Relaxed structures from a DFT study of the aqueous cleavage of the Si-O bond of SiH(SiH3)2-OH (a cluster model of silicon) by F⁻; 3 further explicit waters

They can include metastable forms and fragments. Learned potentials proposed many of the starting structures.

The reactants' complex (1 F, 14 H, 4 O and 3 Si atoms, charge -1, singlet), relaxed in B3LYP-D4 in a continuum of water:
22
pbc="F F F"
Si 1.901 -2.445 -0.624
Si 0.558 -1.273 0.916
Si -1.658 -1.173 0.121
O 1.162 0.236 1.257
F 0.936 1.932 -0.569
O 0.488 0.91 -2.931
O -1.357 2.857 0.244
O -0.685 1.808 2.77
H 1.917 -1.768 -1.948
H 3.306 -2.554 -0.143
H 1.365 -3.822 -0.813
H 0.563 -2.026 2.201
H -1.728 -0.421 -1.161
H -2.568 -0.511 1.094
H -2.164 -2.551 -0.128
H 1.112 0.927 0.509
H -0.495 2.516 -0.125
H 0.654 1.284 -2.024
H -1.042 2.22 1.952
H -2.045 2.347 -0.207
H 0.018 1.224 2.418
H -0.239 0.283 -2.805

The products' complex (1 F, 14 H, 4 O and 3 Si atoms, charge -1, singlet), relaxed in B3LYP-D4 in a continuum of water:
22
pbc="F F F"
Si 0.378 2.7 1.91
Si -0.067 0.849 0.53
Si 1.781 -0.484 -0.069
O -1.364 -2.487 1.588
F -0.039 -0.166 2.146
O -0.248 1.721 -1.041
O -1.486 -2.527 -1.244
O -0.948 -0.257 -2.73
H 0.626 3.97 1.165
H -0.755 2.972 2.844
H 1.577 2.468 2.767
H -1.462 0.361 0.386
H 1.451 -1.937 -0.111
H 2.367 -0.143 -1.401
H 2.886 -0.339 0.925
H -1.401 -2.468 0.607
H 0.536 2.208 -1.337
H -0.664 0.518 -2.169
H -0.886 -1.664 1.831
H -0.813 -3.169 -1.519
H -1.267 -1.706 -1.751
H -0.202 -0.422 -3.326

An intermediate (1 F, 14 H, 4 O and 3 Si atoms, charge -1, singlet), relaxed in B3LYP-D4 in a continuum of water:
22
pbc="F F F"
Si 1.707 1.592 -1.638
Si 0.387 1.2 0.275
Si -1.738 2.205 0.436
O -0.37 -0.328 -0.522
F 1.167 2.559 1.148
O 0.256 -3.522 1.511
O -1.912 -1.756 1.157
O 1.418 -2.326 -0.764
H 2.236 2.983 -1.751
H 0.949 1.314 -2.894
H 2.894 0.686 -1.668
H 0.86 0.274 1.34
H -1.718 3.674 0.694
H -2.532 1.995 -0.811
H -2.539 1.593 1.539
H -0.833 -0.167 -1.359
H 0.767 -3.176 0.745
H 2.289 -1.919 -0.641
H -1.381 -1.196 0.526
H -2.133 -1.162 1.891
H -0.547 -2.956 1.507
H 0.773 -1.567 -0.721
